Relaxed crystal structures

Li2Pt3Ge (R-3m), relaxed in r2SCAN:
{"group": "R-3m", "cell": {"a": 5.378, "c": 11.622}, "sites": [["Li", "6c", 0, 0, 0.3785], ["Pt", "9d", 0.5, 0, 0.5], ["Ge", "3a", 0, 0, 0]]}

Li2Pt3Ge (P4332), relaxed in r2SCAN:
{"group": "P4_332", "cell": {"a": 7.299}, "sites": [["Li", "8c", 0.2724, 0.2724, 0.2724], ["Pt", "12d", 0.125, 0.3513, 0.8987], ["Ge", "4b", 0.625, 0.625, 0.625]]}

Hf2GeAs3 (P-4m2), relaxed in r2SCAN:
{"group": "P-4m2", "cell": {"a": 3.693, "c": 8.181}, "sites": [["Hf", "2g", 0, 0.5, 0.2688], ["Ge", "1a", 0, 0, 0], ["As", "1b", 0.5, 0.5, 0], ["As", "2g", 0, 0.5, 0.6158]]}

W2GeAs3 (P-4m2), relaxed in r2SCAN:
{"group": "P-4m2", "cell": {"a": 3.706, "c": 7.375}, "sites": [["W", "2g", 0, 0.5, 0.2527], ["Ge", "1a", 0, 0, 0], ["As", "1b", 0.5, 0.5, 0], ["As", "2g", 0, 0.5, 0.6194]]}

Ca2Rh3Ge (R-3m), relaxed in r2SCAN:
{"group": "R-3m", "cell": {"a": 5.529, "c": 11.951}, "sites": [["Ca", "6c", 0, 0, 0.3725], ["Rh", "9d", 0.5, 0, 0.5], ["Ge", "3a", 0, 0, 0]]}

Co3Ga2Ge (Cmmm), relaxed in r2SCAN:
{"group": "Cmmm", "cell": {"a": 4.045, "b": 12.151, "c": 2.857}, "sites": [["Co", "2a", 0, 0, 0], ["Co", "4i", 0, 0.3396, 0], ["Ga", "4j", 0, 0.1706, 0.5], ["Ge", "2c", 0.5, 0, 0.5]]}

Na2In3Ge (Cm), relaxed in r2SCAN:
{"group": "Cm", "cell": {"a": 11.125, "b": 4.601, "c": 7.944, "beta": 130.24}, "sites": [["Na", "2a", 0, 0, 0], ["Na", "2a", 0.1516, 0, 0.6637], ["In", "2a", 0.4074, 0, 0.2414], ["In", "2a", 0.4328, 0, 0.6351], ["In", "2a", 0.7318, 0, 0.3967], ["Ge", "2a", 0.7244, 0, 0.0327]]}

Na2In3Ge (P3m1), relaxed in r2SCAN:
{"group": "P3m1", "cell": {"a": 4.737, "c": 7.732}, "sites": [["Na", "1a", 0, 0, 0], ["Na", "1a", 0, 0, 0.5133], ["In", "1b", "1/3", "2/3", 0.1981], ["Ge", "1b", "1/3", "2/3", 0.827], ["In", "1c", "2/3", "1/3", 0.3173], ["In", "1c", "2/3", "1/3", 0.7159]]}
